Relaxed structures from a DFT study of W substituting for Mo at the (112)[1-10] symmetric tilt grain boundary in C11b MoSi2

They can include metastable forms and reference structures, such as a clean host or a free molecule. Learned potentials proposed many of the starting structures, and made any amorphous part.

A periodic cell (Mo26Si54W), relaxed in r2SCAN:
81
Lattice="9.6053 0 0 0 9.6053 0 4.8027 4.8027 11.7272" pbc="T T T"
W -0.001 0.002 0
Mo 3.203 0.002 0
Mo 6.402 0.003 0
Mo -0.001 3.206 0
Mo 3.201 3.204 0
Mo 6.403 3.204 0
Mo -0.001 6.405 0
Mo 3.201 6.406 0
Mo 6.403 6.406 0
Si 1.602 1.605 1.29
Si 4.802 1.603 1.289
Si 8.002 1.605 1.29
Si 1.599 4.805 1.289
Si 4.802 4.805 1.289
Si 8.004 4.805 1.289
Si 1.602 8.005 1.29
Si 4.802 8.008 1.289
Si 8.001 8.005 1.29
Si 3.202 3.205 2.622
Si 6.402 3.205 2.622
Si 9.605 3.205 2.621
Si 3.203 6.405 2.622
Si 6.402 6.405 2.622
Si 9.605 6.405 2.621
Si 3.202 9.607 2.621
Si 6.403 9.608 2.621
Si 9.605 9.607 2.621
Mo 1.601 1.604 3.909
Mo 4.802 1.603 3.909
Mo 8.003 1.604 3.909
Mo 1.6 4.805 3.909
Mo 4.802 4.805 3.91
Mo 8.004 4.805 3.909
Mo 1.601 8.006 3.909
Mo 4.802 8.007 3.909
Mo 8.003 8.006 3.909
Si 3.201 3.204 5.198
Si 6.403 3.204 5.198
Si 9.605 3.204 5.197
Si 3.201 6.406 5.198
Si 6.403 6.406 5.198
Si 9.605 6.406 5.197
Si 3.201 9.608 5.197
Si 6.403 9.608 5.197
Si 9.604 9.608 5.197
Si 4.802 4.804 6.53
Si 8.004 4.805 6.531
Si 11.206 4.805 6.531
Si 4.802 8.006 6.531
Si 8.004 8.006 6.53
Si 11.206 8.006 6.53
Si 4.802 11.209 6.531
Si 8.004 11.209 6.53
Si 11.206 11.208 6.53
Mo 6.404 3.203 7.819
Mo 9.605 3.204 7.819
Mo 12.806 3.203 7.819
Mo 6.404 6.406 7.819
Mo 9.605 6.406 7.819
Mo 12.806 6.406 7.819
Mo 3.201 9.607 7.819
Mo 6.403 9.607 7.819
Mo 9.605 9.607 7.818
Si 4.802 4.805 9.107
Si 8.004 4.805 9.107
Si 11.205 4.805 9.107
Si 4.802 8.008 9.107
Si 8.005 8.008 9.106
Si 11.204 8.008 9.106
Si 4.802 11.208 9.107
Si 8.005 11.208 9.106
Si 11.204 11.208 9.106
Si 6.405 6.407 10.438
Si 9.605 6.405 10.439
Si 12.805 6.408 10.438
Si 6.403 9.607 10.439
Si 9.605 9.607 10.439
Si 12.807 9.607 10.439
Si 6.405 12.807 10.438
Si 9.605 12.81 10.439
Si 12.805 12.807 10.438

A periodic cell (Mo55Si112W), relaxed in r2SCAN with the first 20 atoms held:
168
Lattice="9.056 0 0 4.528 9.0347 0 0 0 28.2001" pbc="T T T"
Mo 1.132 0.516 0
Mo 5.66 0.516 0
Mo 5.66 5.033 0
Mo 10.188 5.033 0
Si 3.396 4.014 1.13
Si 7.924 4.014 1.13
Si 7.924 8.532 1.13
Si 12.452 8.532 1.13
Si 5.66 2.734 1.343
Si 10.188 2.734 1.343
Si 5.66 7.251 1.343
Si 10.188 7.251 1.343
Si 5.66 2.734 26.857
Si 10.188 2.734 26.857
Si 5.66 7.251 26.857
Si 10.188 7.251 26.857
Si 3.396 4.014 27.07
Si 7.924 4.014 27.07
Si 7.924 8.532 27.07
Si 12.452 8.532 27.07
Mo 3.396 1.693 2.202
Mo 7.924 1.693 2.202
Mo 3.396 6.21 2.201
Mo 7.924 6.21 2.201
Si 1.132 0.558 2.746
Si 5.66 0.558 2.746
Si 5.66 5.076 2.746
Si 10.188 5.076 2.746
Si 3.396 3.956 3.556
Si 7.924 3.956 3.556
Si 7.924 8.473 3.556
Si 12.452 8.473 3.556
Mo 5.66 2.82 4.091
Mo 10.188 2.82 4.091
Mo 5.66 7.338 4.091
Mo 10.188 7.338 4.091
Si 3.396 1.701 4.743
Si 7.924 1.701 4.743
Si 3.396 6.218 4.743
Si 7.924 6.218 4.743
Si 1.131 0.551 5.412
Si 5.659 0.551 5.412
Si 5.66 5.068 5.412
Si 10.187 5.068 5.412
Mo 3.395 3.953 6.088
Mo 7.923 3.953 6.088
Mo 7.923 8.471 6.088
Mo 12.451 8.471 6.088
Si 5.659 2.833 6.703
Si 10.187 2.833 6.703
Si 5.659 7.35 6.703
Si 10.187 7.35 6.703
Si 3.395 1.684 7.397
Si 7.923 1.685 7.397
Si 3.395 6.202 7.397
Si 7.923 6.202 7.397
Mo 1.131 0.564 8.012
Mo 5.659 0.564 8.012
Mo 5.659 5.081 8.012
Mo 10.187 5.081 8.012
Si 3.395 3.966 8.687
Si 7.923 3.966 8.689
Si 7.923 8.483 8.688
Si 12.451 8.484 8.689
Si 5.659 2.816 9.357
Si 10.187 2.816 9.357
Si 5.659 7.334 9.357
Si 10.187 7.334 9.357
Mo 3.395 1.697 10.012
Mo 7.923 1.697 10.01
Mo 3.395 6.214 10.007
Mo 7.923 6.214 10.01
Si 1.131 0.561 10.544
Si 5.659 0.561 10.544
Si 5.659 5.079 10.545
Si 10.187 5.079 10.545
Si 3.395 3.96 11.348
Si 7.923 3.959 11.354
Si 7.923 8.475 11.353
Si 12.451 8.476 11.353
Mo 5.658 2.825 11.9
Mo 10.188 2.825 11.9
Mo 5.658 7.341 11.899
Mo 10.187 7.341 11.899
Si 3.395 1.783 12.761
Si 7.923 1.783 12.757
Si 3.395 6.302 12.756
Si 7.923 6.301 12.757
Si 1.129 0.502 12.97
Si 5.66 0.502 12.97
Si 5.66 5.019 12.972
Si 10.186 5.019 12.972
W 3.394 4.003 14.1
Mo 7.922 4.001 14.1
Mo 7.922 8.52 14.1
Mo 12.45 8.521 14.1
Si 1.13 0.502 15.23
Si 5.659 0.502 15.23
Si 5.659 5.019 15.228
Si 10.185 5.019 15.228
Si 3.395 1.783 15.439
Si 7.923 1.783 15.443
Si 3.395 6.302 15.444
Si 7.923 6.301 15.443
Mo 5.657 2.825 16.3
Mo 10.188 2.825 16.3
Mo 5.658 7.341 16.301
Mo 10.187 7.341 16.301
Si 7.923 3.958 16.846
Si 7.923 8.475 16.847
Si 12.451 8.476 16.847
Si 3.395 3.96 16.852
Si 1.131 0.561 17.656
Si 5.659 0.561 17.655
Si 5.659 5.079 17.655
Si 10.187 5.079 17.655
Mo 3.395 1.697 18.188
Mo 7.923 1.697 18.19
Mo 3.395 6.214 18.193
Mo 7.923 6.214 18.19
Si 5.659 2.816 18.843
Si 10.187 2.816 18.843
Si 5.659 7.333 18.843
Si 10.187 7.333 18.843
Si 3.395 3.966 19.513
Si 7.923 3.966 19.511
Si 7.923 8.483 19.512
Si 12.451 8.484 19.512
Mo 1.131 0.564 20.188
Mo 5.659 0.564 20.188
Mo 5.659 5.081 20.188
Mo 10.187 5.081 20.188
Si 3.395 1.685 20.803
Si 7.923 1.685 20.803
Si 3.395 6.202 20.803
Si 7.923 6.202 20.803
Si 5.659 2.833 21.497
Si 10.187 2.833 21.497
Si 5.659 7.35 21.497
Si 10.187 7.35 21.497
Mo 3.395 3.953 22.112
Mo 7.923 3.953 22.112
Mo 7.923 8.471 22.112
Mo 12.451 8.471 22.112
Si 1.131 0.551 22.788
Si 5.659 0.551 22.788
Si 5.66 5.068 22.788
Si 10.187 5.068 22.788
Si 3.396 1.701 23.456
Si 7.923 1.701 23.457
Si 3.396 6.218 23.457
Si 7.923 6.218 23.457
Mo 5.659 2.82 24.109
Mo 10.188 2.82 24.109
Mo 5.66 7.338 24.109
Mo 10.188 7.338 24.109
Si 3.396 3.956 24.644
Si 7.924 3.956 24.644
Si 7.924 8.473 24.644
Si 12.452 8.473 24.644
Si 1.132 0.558 25.454
Si 5.66 0.558 25.454
Si 5.66 5.076 25.454
Si 10.188 5.076 25.454
Mo 3.396 1.693 25.998
Mo 7.924 1.693 25.998
Mo 3.396 6.21 25.999
Mo 7.924 6.21 25.999

A periodic cell (Mo55Si112W), relaxed in r2SCAN with the first 20 atoms held:
168
Lattice="9.056 0 0 4.528 9.0347 0 0 0 28.2001" pbc="T T T"
Mo 1.132 0.516 0
Mo 5.66 0.516 0
Mo 5.66 5.033 0
Mo 10.188 5.033 0
Si 3.396 4.014 1.13
Si 7.924 4.014 1.13
Si 7.924 8.532 1.13
Si 12.452 8.532 1.13
Si 5.66 2.734 1.343
Si 10.188 2.734 1.343
Si 5.66 7.251 1.343
Si 10.188 7.251 1.343
Si 5.66 2.734 26.857
Si 10.188 2.734 26.857
Si 5.66 7.251 26.857
Si 10.188 7.251 26.857
Si 3.396 4.014 27.07
Si 7.924 4.014 27.07
Si 7.924 8.532 27.07
Si 12.452 8.532 27.07
Mo 3.396 1.692 2.201
Mo 7.924 1.692 2.201
Mo 3.396 6.21 2.201
Mo 7.924 6.21 2.201
Si 1.132 0.558 2.745
Si 5.66 0.558 2.745
Si 5.66 5.075 2.745
Si 10.188 5.075 2.745
Si 3.396 3.955 3.556
Si 7.923 3.955 3.556
Si 7.924 8.473 3.556
Si 12.451 8.473 3.556
Mo 5.66 2.82 4.09
Mo 10.188 2.82 4.09
Mo 5.66 7.337 4.09
Mo 10.188 7.337 4.09
Si 3.396 1.7 4.743
Si 7.923 1.7 4.743
Si 3.396 6.218 4.743
Si 7.923 6.218 4.743
Si 1.131 0.55 5.41
Si 5.659 0.55 5.411
Si 5.659 5.068 5.411
Si 10.187 5.068 5.411
Mo 3.396 3.953 6.087
Mo 7.923 3.953 6.087
Mo 7.923 8.47 6.088
Mo 12.452 8.47 6.088
Si 5.659 2.832 6.702
Si 10.187 2.832 6.701
Si 5.659 7.349 6.702
Si 10.187 7.349 6.703
Si 3.396 1.684 7.396
Si 7.923 1.684 7.396
Si 3.395 6.201 7.396
Si 7.924 6.201 7.396
Mo 1.131 0.564 8.012
Mo 5.659 0.563 8.011
Mo 5.659 5.08 8.011
Mo 10.187 5.08 8.01
Si 3.395 3.965 8.687
Si 7.923 3.965 8.687
Si 7.923 8.483 8.688
Si 12.451 8.482 8.688
Si 5.659 2.815 9.356
Si 10.187 2.816 9.352
Si 5.659 7.332 9.354
Si 10.187 7.332 9.356
Mo 3.396 1.696 10.008
Mo 7.921 1.696 10.008
Mo 3.395 6.213 10.009
Mo 7.922 6.213 10.009
Si 1.131 0.559 10.542
Si 5.659 0.56 10.544
Si 5.659 5.078 10.543
Si 10.187 5.078 10.545
Si 3.399 3.959 11.351
Si 7.918 3.959 11.351
Si 7.924 8.475 11.353
Si 12.449 8.475 11.352
Mo 5.659 2.824 11.899
W 10.187 2.823 11.896
Mo 5.659 7.342 11.897
Mo 10.187 7.341 11.899
Si 3.392 1.783 12.759
Si 7.925 1.783 12.759
Si 3.396 6.3 12.757
Si 7.921 6.301 12.757
Si 1.13 0.501 12.973
Si 5.658 0.501 12.97
Si 5.659 5.02 12.97
Si 10.186 5.024 12.978
Mo 3.39 4.001 14.101
Mo 7.925 4.001 14.1
Mo 7.922 8.52 14.1
Mo 12.45 8.52 14.1
Si 1.131 0.503 15.233
Si 5.658 0.504 15.231
Si 5.658 5.021 15.23
Si 10.187 5.023 15.236
Si 3.395 1.783 15.444
Si 7.922 1.783 15.444
Si 3.395 6.301 15.444
Si 7.922 6.301 15.445
Mo 5.659 2.825 16.302
Mo 10.187 2.825 16.303
Mo 5.659 7.342 16.302
Mo 10.187 7.343 16.303
Si 3.394 3.959 16.847
Si 7.923 3.959 16.846
Si 7.923 8.476 16.847
Si 12.451 8.477 16.847
Si 1.131 0.562 17.658
Si 5.659 0.562 17.657
Si 5.659 5.079 17.657
Si 10.187 5.079 17.659
Mo 3.395 1.697 18.192
Mo 7.923 1.697 18.191
Mo 3.395 6.215 18.192
Mo 7.923 6.215 18.192
Si 5.659 2.817 18.844
Si 10.187 2.816 18.845
Si 5.659 7.334 18.844
Si 10.187 7.334 18.845
Si 3.395 3.967 19.512
Si 7.923 3.967 19.512
Si 7.923 8.484 19.512
Si 12.451 8.484 19.512
Mo 1.131 0.564 20.189
Mo 5.659 0.564 20.189
Mo 5.659 5.081 20.189
Mo 10.187 5.082 20.189
Si 3.395 1.685 20.804
Si 7.923 1.685 20.804
Si 3.395 6.202 20.804
Si 7.923 6.202 20.804
Si 5.659 2.833 21.497
Si 10.187 2.833 21.498
Si 5.659 7.35 21.498
Si 10.187 7.35 21.498
Mo 3.395 3.954 22.113
Mo 7.923 3.954 22.113
Mo 7.923 8.471 22.113
Mo 12.451 8.471 22.113
Si 1.131 0.551 22.789
Si 5.659 0.551 22.789
Si 5.659 5.068 22.789
Si 10.187 5.068 22.789
Si 3.395 1.701 23.457
Si 7.923 1.701 23.457
Si 3.396 6.218 23.457
Si 7.923 6.218 23.457
Mo 5.66 2.821 24.11
Mo 10.187 2.821 24.11
Mo 5.66 7.338 24.11
Mo 10.188 7.338 24.11
Si 3.396 3.956 24.644
Si 7.924 3.956 24.644
Si 7.924 8.473 24.644
Si 12.452 8.473 24.644
Si 1.132 0.558 25.454
Si 5.66 0.558 25.454
Si 5.66 5.076 25.454
Si 10.188 5.076 25.454
Mo 3.396 1.693 25.999
Mo 7.924 1.693 25.999
Mo 3.396 6.21 25.999
Mo 7.924 6.21 25.999

A slab (Mo55Si112W), relaxed in r2SCAN with the first 20 atoms held:
168
Lattice="9.056 0 0 4.528 9.0347 0 0 0 40.27" pbc="T T F"
Si 5.659 2.78 17.809
Si 10.187 2.78 17.809
Si 5.659 7.297 17.809
Si 10.187 7.297 17.809
Si 3.395 4.061 18.023
Si 7.923 4.061 18.023
Si 7.923 8.578 18.023
Si 12.451 8.578 18.023
Mo 1.131 0.563 19.155
Mo 5.659 0.563 19.155
Mo 5.659 5.081 19.155
Mo 10.187 5.081 19.155
Si 3.395 4.065 20.284
Si 7.923 4.065 20.284
Si 7.923 8.582 20.284
Si 12.451 8.582 20.284
Si 5.659 2.782 20.499
Si 10.187 2.782 20.499
Si 5.659 7.3 20.499
Si 10.187 7.3 20.499
Si 3.395 2.139 6.499
Si 7.923 2.139 6.499
Si 3.395 6.657 6.499
Si 7.923 6.657 6.499
Mo 5.659 2.81 7.293
Mo 10.187 2.81 7.293
Mo 5.659 7.327 7.293
Mo 10.187 7.328 7.293
Si 3.395 3.994 7.931
Si 7.923 3.994 7.931
Si 7.923 8.511 7.931
Si 12.451 8.512 7.931
Si 1.131 0.598 8.425
Si 5.659 0.598 8.425
Si 5.659 5.115 8.425
Si 10.187 5.115 8.425
Mo 3.395 1.733 9.191
Mo 7.923 1.733 9.191
Mo 3.395 6.25 9.191
Mo 7.923 6.25 9.191
Si 5.659 2.847 9.805
Si 10.187 2.847 9.805
Si 5.659 7.364 9.805
Si 10.187 7.364 9.805
Si 3.395 3.994 10.471
Si 7.923 3.994 10.471
Si 7.923 8.511 10.471
Si 12.451 8.511 10.471
Mo 1.131 0.602 11.131
Mo 5.659 0.602 11.131
Mo 5.659 5.119 11.131
Mo 10.187 5.119 11.131
Si 3.395 1.726 11.763
Si 7.923 1.726 11.763
Si 3.395 6.243 11.763
Si 7.923 6.243 11.763
Si 5.659 2.868 12.448
Si 10.187 2.868 12.448
Si 5.659 7.386 12.448
Si 10.187 7.386 12.448
Mo 3.395 3.997 13.074
Mo 7.923 3.997 13.074
Mo 7.923 8.515 13.074
Mo 12.451 8.515 13.074
Si 1.131 0.598 13.729
Si 5.659 0.598 13.729
Si 5.659 5.115 13.729
Si 10.187 5.116 13.729
Si 3.395 1.743 14.412
Si 7.923 1.743 14.412
Si 3.395 6.261 14.412
Si 7.923 6.261 14.412
Mo 5.659 2.867 15.064
Mo 10.187 2.867 15.064
Mo 5.659 7.384 15.064
Mo 10.187 7.384 15.064
Si 3.395 4.001 15.598
Si 7.923 4.001 15.598
Si 7.923 8.519 15.598
Si 12.451 8.519 15.598
Si 1.131 0.605 16.402
Si 5.659 0.605 16.402
Si 5.659 5.122 16.402
Si 10.187 5.122 16.402
Mo 3.395 1.738 16.955
Mo 7.923 1.738 16.955
Mo 3.395 6.256 16.955
Mo 7.923 6.256 16.955
Mo 3.395 1.741 21.355
Mo 7.923 1.741 21.355
Mo 3.395 6.258 21.355
Mo 7.923 6.258 21.355
Si 1.131 0.607 21.903
Si 5.659 0.607 21.903
Si 5.659 5.125 21.902
Si 10.187 5.125 21.902
Si 3.395 4.004 22.71
Si 7.923 4.004 22.71
Si 7.923 8.521 22.71
Si 12.451 8.521 22.71
Mo 5.659 2.869 23.246
Mo 10.187 2.869 23.245
Mo 5.659 7.387 23.245
Mo 10.187 7.387 23.246
Si 3.395 1.749 23.897
Si 7.923 1.749 23.897
Si 3.395 6.266 23.897
Si 7.923 6.266 23.896
Si 1.131 0.601 24.573
Si 5.659 0.601 24.573
Si 5.659 5.118 24.573
Si 10.187 5.119 24.573
Mo 3.395 4.003 25.239
Mo 7.922 4.003 25.239
Mo 7.923 8.52 25.239
Mo 12.451 8.52 25.24
Si 5.659 2.879 25.859
Si 10.187 2.879 25.858
Si 5.659 7.397 25.859
Si 10.187 7.397 25.86
Si 3.395 1.732 26.545
Si 7.922 1.732 26.545
Si 3.394 6.249 26.546
Si 7.923 6.249 26.546
Mo 1.131 0.613 27.177
Mo 5.659 0.613 27.177
Mo 5.659 5.13 27.176
Mo 10.187 5.13 27.176
Si 3.396 4.005 27.837
Si 7.922 4.005 27.837
Si 7.923 8.522 27.838
Si 12.451 8.522 27.838
Si 5.659 2.857 28.501
Si 10.187 2.857 28.497
Si 5.659 7.374 28.5
Si 10.187 7.375 28.502
Mo 3.394 1.737 29.141
Mo 7.923 1.737 29.141
Mo 3.395 6.254 29.139
Mo 7.922 6.254 29.139
Si 1.131 0.608 29.787
Si 5.659 0.61 29.79
Si 5.659 5.129 29.79
Si 10.187 5.128 29.794
Si 3.398 3.985 30.465
Si 7.919 3.985 30.465
Si 7.923 8.498 30.467
Si 12.45 8.499 30.467
Mo 5.659 2.867 31.075
W 10.187 2.87 31.078
Mo 5.659 7.385 31.074
Mo 10.187 7.386 31.076
Si 3.398 1.733 31.845
Si 7.919 1.733 31.846
Si 3.395 6.252 31.846
Si 7.922 6.252 31.846
Si 1.131 0.61 32.334
Si 5.659 0.611 32.334
Si 5.659 5.13 32.334
Si 10.187 5.136 32.341
Mo 3.394 3.945 32.975
Mo 7.923 3.945 32.975
Mo 7.922 8.464 32.977
Mo 12.451 8.464 32.977
Si 5.659 3.28 33.772
Si 10.186 3.284 33.778
Si 5.658 7.794 33.773
Si 10.186 7.795 33.772

A slab (Mo55Si112W), relaxed in r2SCAN with the first 20 atoms held:
168
Lattice="9.056 0 0 4.528 9.0347 0 0 0 40.27" pbc="T T F"
Si 5.659 2.78 17.809
Si 10.187 2.78 17.809
Si 5.659 7.297 17.809
Si 10.187 7.297 17.809
Si 3.395 4.061 18.023
Si 7.923 4.061 18.023
Si 7.923 8.578 18.023
Si 12.451 8.578 18.023
Mo 1.131 0.563 19.155
Mo 5.659 0.563 19.155
Mo 5.659 5.081 19.155
Mo 10.187 5.081 19.155
Si 3.395 4.065 20.284
Si 7.923 4.065 20.284
Si 7.923 8.582 20.284
Si 12.451 8.582 20.284
Si 5.659 2.782 20.499
Si 10.187 2.782 20.499
Si 5.659 7.3 20.499
Si 10.187 7.3 20.499
Si 3.393 2.139 6.498
Si 7.921 2.139 6.498
Si 3.393 6.656 6.498
Si 7.921 6.656 6.498
Mo 5.657 2.81 7.292
Mo 10.185 2.81 7.292
Mo 5.657 7.327 7.292
Mo 10.185 7.327 7.292
Si 3.393 3.994 7.931
Si 7.921 3.994 7.931
Si 7.921 8.511 7.931
Si 12.449 8.511 7.931
Si 1.129 0.598 8.425
Si 5.657 0.598 8.425
Si 5.657 5.115 8.425
Si 10.185 5.115 8.425
Mo 3.393 1.732 9.191
Mo 7.921 1.732 9.191
Mo 3.393 6.25 9.191
Mo 7.921 6.25 9.191
Si 5.657 2.846 9.805
Si 10.185 2.846 9.805
Si 5.657 7.364 9.805
Si 10.185 7.364 9.805
Si 3.393 3.994 10.47
Si 7.921 3.994 10.47
Si 7.921 8.511 10.47
Si 12.449 8.511 10.47
Mo 1.129 0.601 11.131
Mo 5.658 0.601 11.131
Mo 5.658 5.119 11.131
Mo 10.185 5.119 11.131
Si 3.394 1.725 11.763
Si 7.921 1.725 11.763
Si 3.394 6.243 11.763
Si 7.922 6.243 11.763
Si 5.658 2.868 12.448
Si 10.186 2.868 12.448
Si 5.658 7.386 12.448
Si 10.186 7.386 12.448
Mo 3.394 3.997 13.074
Mo 7.922 3.997 13.074
Mo 7.922 8.514 13.074
Mo 12.45 8.514 13.074
Si 1.13 0.598 13.729
Si 5.658 0.598 13.729
Si 5.658 5.115 13.729
Si 10.186 5.115 13.729
Si 3.394 1.743 14.412
Si 7.922 1.743 14.412
Si 3.394 6.261 14.412
Si 7.922 6.261 14.412
Mo 5.658 2.867 15.064
Mo 10.186 2.867 15.064
Mo 5.658 7.384 15.064
Mo 10.186 7.384 15.064
Si 3.394 4.001 15.598
Si 7.922 4.001 15.598
Si 7.922 8.519 15.598
Si 12.45 8.519 15.598
Si 1.13 0.605 16.402
Si 5.658 0.605 16.402
Si 5.658 5.122 16.402
Si 10.186 5.122 16.402
Mo 3.394 1.739 16.955
Mo 7.922 1.739 16.955
Mo 3.394 6.256 16.955
Mo 7.922 6.256 16.955
Mo 3.395 1.741 21.355
Mo 7.923 1.741 21.355
Mo 3.395 6.258 21.355
Mo 7.923 6.258 21.355
Si 1.131 0.607 21.903
Si 5.659 0.607 21.903
Si 5.659 5.124 21.903
Si 10.187 5.124 21.903
Si 3.394 4.004 22.709
Si 7.922 4.004 22.71
Si 7.922 8.521 22.71
Si 12.45 8.521 22.71
Mo 5.658 2.869 23.245
Mo 10.186 2.869 23.245
Mo 5.658 7.386 23.245
Mo 10.186 7.386 23.245
Si 3.394 1.748 23.897
Si 7.922 1.748 23.897
Si 3.394 6.266 23.897
Si 7.922 6.266 23.897
Si 1.13 0.6 24.573
Si 5.658 0.6 24.573
Si 5.658 5.118 24.573
Si 10.186 5.118 24.573
Mo 3.394 4.002 25.239
Mo 7.922 4.002 25.239
Mo 7.922 8.519 25.239
Mo 12.45 8.519 25.239
Si 5.658 2.878 25.86
Si 10.186 2.878 25.86
Si 5.658 7.396 25.86
Si 10.186 7.396 25.86
Si 3.394 1.731 26.546
Si 7.922 1.731 26.546
Si 3.394 6.249 26.546
Si 7.922 6.248 26.546
Mo 1.13 0.612 27.177
Mo 5.657 0.612 27.177
Mo 5.658 5.129 27.175
Mo 10.186 5.129 27.175
Si 3.394 4.003 27.835
Si 7.922 4.004 27.839
Si 7.922 8.52 27.838
Si 12.45 8.521 27.839
Si 5.658 2.857 28.503
Si 10.185 2.857 28.503
Si 5.657 7.374 28.502
Si 10.186 7.374 28.503
Mo 3.394 1.735 29.141
Mo 7.922 1.735 29.14
Mo 3.394 6.252 29.136
Mo 7.922 6.252 29.14
Si 1.129 0.609 29.792
Si 5.658 0.609 29.792
Si 5.658 5.126 29.79
Si 10.185 5.126 29.79
Si 3.394 3.98 30.458
Si 7.922 3.981 30.47
Si 7.922 8.497 30.468
Si 12.45 8.498 30.467
Mo 5.661 2.868 31.076
Mo 10.183 2.868 31.076
Mo 5.656 7.382 31.077
Mo 10.187 7.382 31.077
Si 3.394 1.729 31.848
Si 7.922 1.733 31.848
Si 7.921 6.249 31.846
Si 3.394 6.251 31.854
Si 1.129 0.609 32.333
Si 5.658 0.61 32.334
Si 5.661 5.129 32.334
Si 10.182 5.129 32.334
W 3.394 3.94 32.969
Mo 7.922 3.945 32.981
Mo 7.921 8.459 32.978
Mo 12.45 8.465 32.978
Si 5.65 3.308 33.804
Si 10.194 3.308 33.804
Si 5.657 7.793 33.771
Si 10.186 7.794 33.771
